Relaxed structures: amorphous Si55B26Al19 oxide

A learned potential made each cell by melting and quenching, and DFT then relaxed it at 0 K.

A cell of the glass, with its volume free (Al7B9O64Si20), relaxed in r2SCAN+rVV10:
100
Lattice="11.1615 0 0 0 11.1615 0 0 0 11.1615" pbc="T T T"
Si 0.693 1.185 0.033
O 10.468 8.452 0.019
B 4.959 7.966 0.326
Al 1.911 5.678 0.445
O 2.065 7.405 0.474
O 2.125 0.931 0.737
O 6.437 1.771 0.689
O 9.064 4.164 0.74
O 8.209 10.29 0.661
Si 10.64 3.917 0.995
O 3.194 4.697 1.045
O 6.658 5.148 0.969
O 0.342 5.213 1.014
Al 9.181 8.773 1.024
O 10.81 0.8 1.214
O 8.088 7.571 1.521
O 4.346 7.796 1.521
B 6.164 2.639 1.753
Si 7.867 4.503 1.819
Si 2.741 7.837 1.873
B 2.636 1.284 1.987
O 4.898 2.926 2.029
Si 3.556 3.783 2.304
O 2.442 2.581 2.404
O 7.229 3.149 2.423
O 10.6 3.139 2.445
Al 8.217 10.788 2.467
O 2.298 9.233 2.576
O 9.61 9.608 2.55
Si 10.442 1.45 2.68
O 3.334 0.413 2.76
O 8.913 1.097 2.911
O 2.276 6.688 2.916
O 8.253 5.475 3.044
Si 8 7.088 3.066
O 6.923 10.157 3.305
Si 3.179 10.177 3.583
O 3.662 4.641 3.684
O 6.608 7.574 3.72
B 9.815 8.951 3.771
O 4.546 9.369 3.846
O 0.258 1.491 3.945
O 9.282 7.711 3.911
Si 2.398 5.604 4.112
O 1.146 4.623 4.168
Si 6.112 9.079 4.201
Al 0.161 3.245 4.313
O 10.482 9.662 4.706
O 2.503 10.477 5.04
O 2.572 6.467 5.471
O 10.286 3.488 5.644
O 6.378 9.189 5.756
Si 10.613 9.26 6.274
O 0.64 8.157 6.391
Si 2.108 7.486 6.632
O 9.202 8.553 6.599
Si 3.112 10.308 6.566
O 3.159 8.688 6.827
O 4.52 11 6.754
Al 6.061 10.249 7.07
Si 10.054 3.64 7.215
O 10.798 10.559 7.263
O 7.322 0.186 7.391
O 7.66 7.058 7.529
O 6.583 4.498 7.613
O 9.176 4.985 7.568
B 8.691 7.947 7.686
O 2.13 10.952 7.725
O 9.273 2.4 7.855
O 0.279 3.834 8.023
O 2.095 6.573 7.98
Si 7.781 5.548 8.085
O 4.38 2.881 8.162
Al 8.196 1.225 8.346
Si 0.746 10.639 8.478
Si 5.749 3.586 8.632
O 5.759 9.374 8.635
O 9.238 8.22 8.932
B 1.326 6.172 8.994
B 3.668 2.198 9.147
O 0.691 9.154 9.112
O 6.716 2.287 9.221
O 0.108 6.656 9.338
O 2.379 2.37 9.373
Al 1.163 3.551 9.419
Si 10.707 8.138 9.648
O 0.48 0.5 9.746
O 7.602 5.658 9.71
O 8.75 0.489 9.888
O 1.814 5.152 9.854
B 5.709 9.701 9.876
O 4.383 1.369 10.031
O 5.369 4.409 9.975
O 6.519 10.993 10.274
Si 5.927 1.385 10.39
Si 6.275 5.595 10.647
O 5.443 6.958 10.705
B 7.955 10.965 10.659
O 0.258 2.874 10.973
O 5.144 9.253 11.013

A cell of the glass, with its volume free (Al7B9O64Si20), relaxed in r2SCAN+rVV10:
100
Lattice="11.0432 0 0 0 11.0432 0 0 0 11.0432" pbc="T T T"
O 0.246 8.808 0.004
Si 6.531 2.359 0.105
O 4.263 7.432 0.07
O 7.305 3.763 0.197
O 0.434 6.103 0.339
O 4.952 2.8 0.428
O 1.946 10.446 0.55
O 2.459 1.672 0.746
Al 9.592 8.908 0.781
B 2.898 0.261 0.906
B 0.586 7.518 0.866
O 7.331 1.329 1.058
Si 0.803 1.944 1.089
O 8.413 5.85 1.238
O 1.864 7.788 1.325
O 4.095 0.11 1.458
Si 7.269 4.755 1.493
Si 3.419 7.448 1.471
O 8.907 10.209 1.626
O 0.68 3.414 1.694
O 5.719 5.258 1.711
Al 10.083 5.869 1.669
O 10.425 7.619 1.748
O 3.483 5.958 2.046
Si 7.831 0.218 2.143
B 4.436 4.992 2.143
O 0.501 0.87 2.242
O 3.975 8.527 2.519
O 6.42 10.529 2.533
O 3.9 3.827 2.645
Si 5.043 0.272 2.81
O 7.681 3.919 2.827
B 11.029 3.63 2.91
O 10.494 4.849 3.023
O 5.338 1.798 3.199
O 8.48 0.941 3.453
B 0.177 1.225 3.545
O 10.927 2.561 3.805
Si 4.619 3.1 3.906
Si 3.637 9.142 3.976
O 4.211 10.646 4.008
O 2.068 9.253 4.314
O 0.22 0.209 4.443
Si 7.235 4.093 4.384
O 5.626 4.279 4.391
Si 7.992 1.161 4.997
O 4.478 8.241 5.016
O 7.357 2.633 5.107
O 7.912 5.321 5.128
O 3.762 2.65 5.153
Si 0.996 10.065 5.234
O 7.094 10.91 5.374
O 11.023 8.89 5.706
O 8.557 8.288 6.046
O 9.14 1.159 6.137
Al 7.465 9.547 6.289
O 1.74 10.799 6.473
O 0.4 2.076 6.61
Si 4.663 7.915 6.564
O 9.491 3.84 6.687
Al 8.51 5.226 6.748
O 5.237 6.456 6.744
Si 10.026 8.14 6.729
Al 4.172 2.612 6.846
Si 9.901 2.357 6.952
O 9.909 6.445 7.132
O 5.891 8.999 7.09
Si 1.49 1.137 7.332
O 5.254 1.309 7.377
O 3.441 8.288 7.459
O 2.719 2.071 7.59
O 4.804 4.027 7.667
O 0.827 7.297 7.709
O 7.231 5.295 7.917
Si 5.629 5.367 7.913
B 0.063 6.189 7.928
O 9.96 8.993 8.114
O 7.586 9.905 8.218
B 6.181 9.737 8.262
O 9.648 2.07 8.549
Al 2.217 7.891 8.542
O 0.813 0.61 8.746
O 0.339 5.193 8.769
Si 5.218 0.975 8.919
O 5.353 10.354 9.078
Si 8.93 9.543 9.208
O 5.119 6.093 9.336
Si 10.5 1.087 9.467
O 2.73 6.456 9.578
O 2.115 9.188 9.636
O 3.856 1.377 9.743
O 6.473 1.655 9.696
O 9.551 10.879 9.859
B 4.097 6.623 10.02
Al 1.478 5.233 10.12
O 8.598 8.565 10.412
O 2.555 3.849 10.452
B 1.461 9.485 10.73
Si 3.517 2.605 10.751
O 10.933 1.807 10.851

A cell of the glass, with its volume free (Al6B10O64Si20), relaxed in r2SCAN+rVV10:
100
Lattice="11.6062 0 0 0 11.6062 0 0 0 11.6062" pbc="T T T"
Si 1.053 0.701 0.041
O 2.442 4.284 0.009
B 1.534 5.11 0.2
O 11.13 8.866 0.188
Si 1.102 9.067 0.264
O 0.617 5.953 0.371
Si 8.52 10.555 0.36
B 6.893 4.268 0.527
Al 10.435 5.872 0.47
O 1.459 10.744 0.54
B 9.216 3.471 0.6
O 9.36 2.128 0.78
O 9.853 11.207 1.013
O 8.068 4.036 1.178
O 5.823 4.736 1.246
O 0.24 1.298 1.322
O 4.201 2.742 1.533
O 7.533 10.14 1.542
Si 10.262 1.053 1.56
O 1.851 8.583 1.584
O 9.979 6.096 2.135
Al 2.334 10.151 2.181
Si 4.9 3.922 2.334
O 4.016 10.365 2.417
O 7.702 7.872 2.865
Si 7.469 9.449 2.975
O 9.963 1.13 3.149
O 3.805 4.859 3.115
O 10.177 3.722 3.29
Si 9.645 5.239 3.401
O 1.263 10.7 3.422
O 5.908 3.407 3.547
B 4.744 10.261 3.545
O 6.036 9.798 3.614
O 7.96 5.141 3.802
O 5.442 6.353 3.872
O 8.658 10.063 3.932
Al 7.061 6.773 3.979
Si 9.787 2.387 4.132
B 4.256 5.758 4.057
Si 7.16 3.775 4.449
O 8.22 2.583 4.54
O 10.189 5.822 4.792
O 4.171 10.575 4.764
Si 0.944 10.562 4.947
O 3.557 5.988 5.223
O 10.367 8.388 5.183
Si 9.581 9.794 5.2
O 10.858 10.884 5.22
O 10.656 2.19 5.453
O 7.427 7.316 5.587
Si 10.646 6.948 5.827
O 1.491 9.407 5.891
O 1.333 0.238 5.994
O 6.772 4.191 5.976
Al 11.272 0.818 6.234
O 0.561 6.644 6.227
O 4.246 8.406 6.23
Si 4.577 10.01 6.232
Si 3.966 6.853 6.534
O 6.153 10.255 6.528
O 8.794 10.014 6.573
Si 6.903 7.102 7.062
O 5.431 6.417 7.186
O 9.741 6.755 7.192
Al 1.983 10.534 7.208
B 6.79 4.481 7.294
O 3.676 10.728 7.33
Si 7.431 9.938 7.446
O 2.797 6.513 7.611
B 9.185 5.649 7.72
O 7.723 5.654 7.65
Si 1.175 6.477 7.722
O 11.021 0.624 7.876
O 7.219 8.383 7.985
O 9.784 4.565 8.226
O 6.146 3.89 8.266
O 0.555 5.101 8.362
B 11.124 4.224 8.538
O 0.712 7.719 8.621
O 7.616 11.022 8.598
O 1.282 10.041 8.683
O 11.347 2.978 9.014
Si 10.79 1.447 9.219
B 1.268 8.821 9.236
O 6.604 1.697 9.446
O 9.196 1.437 9.489
Si 7.793 0.645 9.634
Si 5.967 3.152 9.727
O 4.469 3.048 10.204
O 0.009 0.72 10.409
O 1.784 8.611 10.498
O 6.861 4.006 10.784
O 9.773 7.07 11.031
O 8.941 9.292 11.049
O 7.695 0.013 11.102
B 9.944 8.378 11.264
O 2.394 1.46 11.355
Al 3.447 2.793 11.571
O 10.124 4.235 11.593

A cell of the glass, with its volume free (Al7B9O62Si19), relaxed in r2SCAN+rVV10:
97
Lattice="11.2775 0 0 0 11.2775 0 0 0 11.2775" pbc="T T T"
O 10.847 1.876 0.195
O 3.975 11.149 0.193
Si 8.984 5.293 0.344
O 3.022 6.814 0.267
Al 2.272 3.315 0.372
Si 8.21 10.973 0.439
O 7.618 4.465 0.591
O 5.581 6.239 0.607
Si 6.046 4.717 0.739
O 1.853 1.579 0.889
O 6.561 10.764 0.905
O 0.399 10.941 0.873
B 0.365 1.073 1.063
O 2.857 4.494 1.425
Si 2.45 6.059 1.591
O 0.856 6.259 1.628
O 9.579 5.788 1.732
O 9.011 10.848 1.766
B 6.02 11.254 2.136
O 5.67 4.12 2.178
Al 10.668 10.776 2.294
O 11.212 1.226 2.504
O 4.833 10.775 2.496
Si 10.96 5.64 2.594
O 6.748 0.918 2.776
O 0.048 4.086 2.826
O 3.114 6.665 2.942
Al 0.126 2.578 3.649
O 4.122 2.733 3.631
Si 5.408 3.702 3.703
O 10.581 9.749 3.689
B 7.072 1.549 3.932
O 10.782 6.526 3.902
O 3.348 9.111 3.94
Si 4.312 10.385 4.01
O 6.694 2.785 4.242
Si 3.132 7.534 4.314
O 1.626 2.265 4.476
O 3.551 0.388 4.649
Si 3.16 1.98 4.711
O 10.002 2.412 4.702
O 5.307 4.901 4.75
O 5.714 10.033 4.688
O 7.847 0.783 4.883
O 4.424 7.058 5.186
O 1.832 7.382 5.218
Si 10.035 9.769 5.168
Al 0.178 6.986 5.405
Si 9.344 1.334 5.62
B 5.055 5.936 5.613
O 8.414 9.468 5.588
Al 7.017 10.549 5.611
O 10.216 11.257 5.796
O 3.716 2.642 6.121
O 10.569 8.521 6.107
O 8.457 6.694 6.231
O 10.972 5.786 6.578
O 5.446 5.848 6.937
Al 8.888 8.234 6.952
O 8.834 1.777 7.065
Si 9.473 5.768 7.097
O 6.254 10.941 7.113
B 3.823 2.177 7.374
O 3.238 0.967 7.643
O 8.897 4.347 7.566
O 5.521 8.392 7.672
Si 5.542 9.934 8.105
Si 9.033 2.888 8.216
Si 5.627 6.836 8.199
O 4.521 2.875 8.347
O 8.309 9.225 8.283
O 9.438 6.805 8.458
B 3.149 0.088 8.657
O 4.099 10.36 8.754
O 7.091 6.665 8.873
O 10.433 2.624 8.956
O 7.75 2.709 9.207
O 4.555 6.579 9.385
B 8.369 6.67 9.352
B 7.85 9.666 9.442
O 6.451 10.067 9.531
O 2.202 0.268 9.642
Si 4.896 2.732 9.903
B 7.337 1.774 10.092
O 5.969 1.532 10.183
Si 10.942 3.101 10.437
O 1.162 3.671 10.412
O 8.512 9.811 10.616
O 3.524 2.302 10.715
O 5.354 4.022 10.702
O 8.618 6.561 10.672
O 9.939 4.31 10.802
O 8.19 1.081 10.881
Si 4.504 7.044 10.962
Al 5.282 10.17 11.005
Si 2.784 0.783 11.064
O 4.949 8.55 11.087

A cell of the glass, with its volume free (Al7B9O62Si19), relaxed in r2SCAN+rVV10:
97
Lattice="10.9779 0 0 0 10.9779 0 0 0 10.9779" pbc="T T T"
Si 6.735 1.38 0.209
B 9.396 1.407 0.195
Si 1.105 2.343 0.33
O 10.465 2.64 0.317
O 2.036 3.622 0.481
Al 9.651 4.339 0.502
O 2.445 10.413 0.607
Si 1.614 5.205 0.652
O 7.002 10.82 0.708
O 8.541 6.836 0.817
O 0.079 5.224 1.033
O 5.987 2.11 1.435
B 2.535 0.399 1.505
O 9.337 0.698 1.465
B 8.103 7.892 1.518
O 8.834 9.052 1.466
O 1.436 1.336 1.612
O 2.55 6.054 1.639
Al 2.783 7.761 1.602
Si 8.23 10.531 1.738
O 8.624 3.943 1.813
O 6.945 7.83 2.26
O 4.297 8.26 2.277
O 3.557 0.494 2.37
O 1.463 8.548 2.532
Si 6.018 2.475 3
B 0.981 9.634 2.951
O 5.353 3.932 3.093
Si 5.575 7.752 3.08
Si 8.857 3.278 3.232
O 7.647 10.492 3.264
Al 0.766 1.631 3.423
O 0.554 10.73 3.381
O 10.21 2.41 3.455
O 2.067 2.856 3.532
B 3.854 0.934 3.639
O 7.506 2.449 3.634
O 5.322 6.359 3.804
O 5.061 1.479 3.896
B 2.076 4.103 4.018
O 9.082 4.518 4.32
O 0.874 4.759 4.256
Si 4.807 4.897 4.252
O 3.202 4.805 4.364
O 5.944 8.725 4.466
O 2.927 0.637 4.607
Si 7.446 9.562 4.556
O 8.644 8.497 4.747
Si 10.492 4.612 5.066
O 0.876 1.395 5.371
B 2.167 0.907 5.69
O 5.496 4.479 5.659
O 10.418 6.17 5.726
O 7.287 10.459 5.877
O 9.302 1.092 6.013
Al 9.232 7.541 6.024
O 3.948 6.989 6.117
Al 4.986 8.381 6.113
O 10.583 3.508 6.26
O 3.938 9.7 6.272
Si 10.628 1.902 6.396
B 0.4 6.759 6.585
O 1.521 6.13 6.844
Si 8.34 0.125 6.932
O 2.466 0.692 6.971
O 10.835 7.98 6.971
O 8.238 6.747 7.104
Si 5.271 4.502 7.265
Si 3.101 6.269 7.253
O 5.029 0.79 7.439
O 6.145 8.274 7.37
Si 3.782 10.767 7.436
O 3.669 4.774 7.542
O 9.223 9.946 7.649
O 0.032 1.456 7.879
O 5.858 3.164 7.909
O 7.557 1.075 7.967
O 6.005 5.716 7.999
Si 6.933 7.031 8
Si 6.069 1.626 8.309
Al 10.359 8.929 8.484
O 3.046 7.223 8.597
O 3.515 10.193 8.896
O 0.75 10.016 9.095
Si 0.259 0.653 9.236
O 7.441 7.255 9.518
O 10.007 7.737 9.649
B 2.501 6.96 9.812
O 5.785 1.438 9.89
O 1.458 1.45 10.001
O 9.156 5.156 10.02
Al 2.368 9.708 10.023
O 9.94 0.548 10.145
O 1.926 5.792 10.111
Si 8.842 6.727 10.181
O 2.519 8.042 10.734
O 8.174 2.034 10.809

A cell of the glass, with its volume free (Al7B9O64Si20), relaxed in r2SCAN+rVV10:
100
Lattice="11.0685 0 0 0 11.0685 0 0 0 11.0685" pbc="T T T"
O 1.027 1.424 0.416
Si 8.152 10.625 0.532
O 6.428 5.906 0.607
O 0.759 6.611 0.804
O 9.751 10.717 0.793
Si 5.327 7.006 1.1
Si 10.741 9.517 1.188
O 7.605 3.497 1.254
O 8.81 6.074 1.524
Si 7.465 5.172 1.59
O 5.983 8.274 1.868
O 7.299 10.611 1.893
Si 1.053 1.047 1.958
O 4.33 6.167 2.034
O 9.943 8.464 2.126
O 0.869 10.364 2.069
Si 1.093 6.553 2.423
O 2.381 1.628 2.611
O 1.99 5.246 2.574
Si 9.46 6.992 2.701
Si 6.325 9.619 2.724
O 10.841 1.518 2.797
O 3.9 3.561 2.868
Si 3.538 5.141 3.006
O 1.696 7.938 2.953
O 6.987 4.917 3.105
O 4.975 10.416 3.072
Al 7.488 3.254 3.197
O 10.784 6.239 3.207
B 3.067 2.536 3.467
Al 1.354 9.451 3.712
O 6.354 2.123 3.773
O 9.036 3.008 3.844
O 8.459 7.142 3.924
O 7.062 9.258 4.112
O 4.102 1.578 4.205
Si 10.085 1.884 4.176
O 2.671 10.368 4.274
Si 4.122 10.966 4.317
O 2.32 3.161 4.545
O 3.63 5.721 4.515
B 5.306 2.311 4.558
O 5.824 7.025 4.567
Si 7.232 7.776 4.75
O 0.061 9.67 4.826
O 9.46 0.601 4.933
O 0.165 2.375 5.281
B 1.353 3.073 5.411
Si 4.621 6.501 5.504
O 5.192 3.059 5.667
O 4.893 10.8 5.75
Si 10.226 10.537 5.828
O 7.547 7.726 6.316
O 3.969 7.772 6.278
O 5.113 5.496 6.655
O 9.204 9.653 6.694
O 1.391 3.49 6.77
O 1.376 5.909 6.846
Si 5.555 3.988 6.939
O 0.02 0.337 6.984
O 2.679 0.361 7.057
O 7.119 3.982 7.249
O 10.024 7.167 7.206
Si 8.797 8.171 7.241
Si 4.157 10.868 7.2
O 9.624 3.112 7.304
Al 11.049 2.173 7.354
B 1.508 4.735 7.444
O 1.303 8.836 7.488
Al 0.611 7.304 7.582
B 3.953 8.153 7.594
Al 1.393 10.496 7.828
O 7.641 1.522 7.968
Si 8.209 3.037 8.032
O 4.177 9.442 7.954
O 4.598 3.463 8.165
O 4.948 0.825 8.263
O 3.746 7.214 8.575
O 1.736 4.656 8.808
O 8.283 8.202 8.777
O 6.751 10.018 8.916
O 0.569 2.123 8.971
Al 6.682 0.648 9.066
Si 4.464 2.198 9.142
O 0.902 6.819 9.534
B 7.606 9.146 9.47
O 1.595 10.858 9.515
O 8.221 3.508 9.591
B 1.881 5.745 9.586
Si 1.549 1.332 9.941
O 3.076 2 9.88
B 3.837 6.954 9.907
O 5.78 2.116 10.114
O 2.975 5.968 10.364
O 7.748 0.865 10.716
Al 7.385 2.64 10.787
B 0.618 7.424 10.815
O 4.672 7.564 10.785
O 7.901 9.241 10.823
O 0.246 8.729 10.94
